Relaxed point defects in Y2RuPd (P4/mmm)

Each is one defect in a periodic cell, named by the atoms that it adds and removes. Nearby atoms may have rearranged, and its site needn't be the most stable one. Unless it was free, the lattice is the bulk crystal's, which may come from another functional.

One Ru vacancy (Pd12Ru11Y24), relaxed in r2SCAN:
47
Lattice="6.8839 -3.4419 -6.8974 6.8839 3.4419 6.8974 3.4419 -6.8839 6.8974" pbc="T T T"
Y 6.884 -3.436 -5.254
Pd 8.62 -5.169 -3.435
Pd 8.606 -1.719 -3.412
Y 6.889 -3.438 -1.655
Y 10.329 -3.428 -1.654
Ru 8.6 -8.595 0.002
Ru 8.618 -5.168 -0.002
Ru 12.047 -5.153 -0.002
Ru 5.149 -1.716 0.002
Ru 8.605 -1.717 0.011
Ru 12.062 -1.687 0.002
Y 10.325 -6.879 1.642
Y 3.441 -0.007 1.646
Y 6.88 -6.881 1.653
Y 3.439 -3.456 1.654
Y 6.878 -3.446 1.655
Y 10.329 -3.43 1.654
Y 13.769 -3.44 1.653
Y 6.882 -0.001 1.658
Y 10.325 0.008 1.659
Pd 5.162 -5.164 3.412
Pd 8.616 -5.176 3.431
Pd 12.048 -5.166 3.442
Pd 5.148 -1.715 3.435
Pd 12.064 -1.705 3.423
Pd 8.593 -8.592 3.467
Pd 8.588 -1.737 3.474
Pd 8.603 1.724 3.455
Y 10.329 -6.887 5.245
Y 13.765 -6.877 5.246
Y 10.327 -3.45 5.239
Y 13.77 -3.441 5.239
Y 6.883 -0.002 5.245
Y 10.322 -0.012 5.244
Y 6.884 -6.889 5.255
Y 3.443 -3.435 5.252
Y 6.884 -3.448 5.254
Ru 8.61 -5.173 6.896
Ru 12.047 -5.163 6.897
Ru 8.59 -1.755 6.895
Ru 12.047 -1.725 6.886
Ru 8.605 1.711 6.899
Y 6.883 -3.449 8.541
Y 10.329 -3.448 8.549
Pd 8.593 -1.737 10.335
Pd 8.617 -5.147 10.357
Y 10.327 -3.435 12.151
